Relaxed crystal structures

Cs4Sn7Sb12 (P-43n), relaxed in r2SCAN+rVV10:
{"group": "P-43n", "cell": {"a": 11.639}, "sites": [["Cs", "2a", 0, 0, 0], ["Cs", "6c", 0.25, 0.5, 0], ["Sn", "6d", 0.25, 0, 0.5], ["Sn", "8e", 0.2058, 0.2058, 0.2058], ["Sb", "24i", -0.0271, 0.2878, 0.1247]]}

Li2Sn2Te3 (R-3m), relaxed in r2SCAN+rVV10:
{"group": "R-3m", "cell": {"a": 4.541, "c": 33.203}, "sites": [["Li", "6c", 0, 0, 0.1385], ["Sn", "6c", 0, 0, 0.3874], ["Te", "3a", 0, 0, 0], ["Te", "6c", 0, 0, 0.2231]]}

Li4CaSn4Te7 (P-3m1), relaxed in r2SCAN+rVV10:
{"group": "P-3m1", "cell": {"a": 4.526, "c": 25.851}, "sites": [["Ca", "1a", 0, 0, 0], ["Te", "2d", "1/3", "2/3", 0.0707], ["Sn", "2d", "2/3", "1/3", 0.1425], ["Te", "2c", 0, 0, 0.2124], ["Sn", "2d", "1/3", "2/3", 0.2822], ["Te", "2d", "2/3", "1/3", 0.3544], ["Li", "2c", 0, 0, 0.3914], ["Li", "2d", "2/3", "1/3", 0.4633], ["Te", "1b", 0, 0, 0.5]]}

Li4BaSn4Te7 (P-3m1), relaxed in r2SCAN:
{"group": "P-3m1", "cell": {"a": 4.613, "c": 26.482}, "sites": [["Ba", "1a", 0, 0, 0], ["Te", "2d", "1/3", "2/3", 0.0834], ["Sn", "2d", "2/3", "1/3", 0.1522], ["Te", "2c", 0, 0, 0.2204], ["Sn", "2d", "1/3", "2/3", 0.2881], ["Te", "2d", "2/3", "1/3", 0.3582], ["Li", "2c", 0, 0, 0.3934], ["Li", "2d", "2/3", "1/3", 0.4649], ["Te", "1b", 0, 0, 0.5]]}

Li4CaSn4Te7 (P21/m), relaxed in r2SCAN:
{"group": "P2_1/m", "cell": {"a": 7.895, "b": 4.551, "c": 25.96, "beta": 90.03}, "sites": [["Sn", "2e", 0.2499, 0.25, 0.0017], ["Te", "2e", 0.5836, 0.25, 0.0709], ["Sn", "2e", 0.9147, 0.25, 0.1413], ["Te", "2e", 0.2499, 0.25, 0.2116], ["Sn", "2e", 0.5806, 0.25, 0.2812], ["Te", "2e", 0.916, 0.25, 0.3545], ["Li", "2e", 0.2493, 0.25, 0.3912], ["Li", "2e", 0.9169, 0.25, 0.4634], ["Te", "2e", 0.2502, 0.25, 0.5001], ["Te", "2e", 0.9174, 0.25, 0.929], ["Ca", "2e", 0.5838, 0.25, 0.8588], ["Te", "2e", 0.2514, 0.25, 0.7884], ["Sn", "2e", 0.9175, 0.25, 0.7169], ["Te", "2e", 0.5837, 0.25, 0.6457], ["Li", "2e", 0.2509, 0.25, 0.6089], ["Li", "2e", 0.5835, 0.25, 0.5366]]}

Li4CaSn4Te7 (P21/m), relaxed in r2SCAN+rVV10:
{"group": "P2_1/m", "cell": {"a": 7.849, "b": 4.526, "c": 25.811, "beta": 90.07}, "sites": [["Sn", "2e", 0.2502, 0.25, 0.0015], ["Te", "2e", 0.5839, 0.25, 0.0708], ["Sn", "2e", 0.9154, 0.25, 0.1413], ["Te", "2e", 0.2501, 0.25, 0.2114], ["Sn", "2e", 0.5815, 0.25, 0.2813], ["Te", "2e", 0.916, 0.25, 0.3543], ["Li", "2e", 0.2495, 0.25, 0.3912], ["Li", "2e", 0.9167, 0.25, 0.4634], ["Te", "2e", 0.2501, 0.25, 0.5], ["Te", "2e", 0.9177, 0.25, 0.929], ["Ca", "2e", 0.5836, 0.25, 0.8589], ["Te", "2e", 0.2508, 0.25, 0.7887], ["Sn", "2e", 0.9172, 0.25, 0.7172], ["Te", "2e", 0.5833, 0.25, 0.6458], ["Li", "2e", 0.2505, 0.25, 0.6088], ["Li", "2e", 0.5834, 0.25, 0.5367]]}

Li4CaSn4Te7 (P3m1), relaxed in r2SCAN+rVV10:
{"group": "P3m1", "cell": {"a": 4.518, "c": 25.795}, "sites": [["Sn", "1a", 0, 0, 0], ["Te", "1b", "1/3", "2/3", 0.0703], ["Sn", "1c", "2/3", "1/3", 0.1405], ["Te", "1a", 0, 0, 0.2108], ["Sn", "1b", "1/3", "2/3", 0.2809], ["Te", "1c", "2/3", "1/3", 0.3534], ["Li", "1a", 0, 0, 0.3907], ["Li", "1c", "2/3", "1/3", 0.4626], ["Te", "1a", 0, 0, 0.4995], ["Li", "1b", "1/3", "2/3", 0.5364], ["Li", "1a", 0, 0, 0.6083], ["Te", "1b", "1/3", "2/3", 0.6453], ["Ca", "1c", "2/3", "1/3", 0.7161], ["Te", "1a", 0, 0, 0.7875], ["Sn", "1b", "1/3", "2/3", 0.8595], ["Te", "1c", "2/3", "1/3", 0.9297]]}
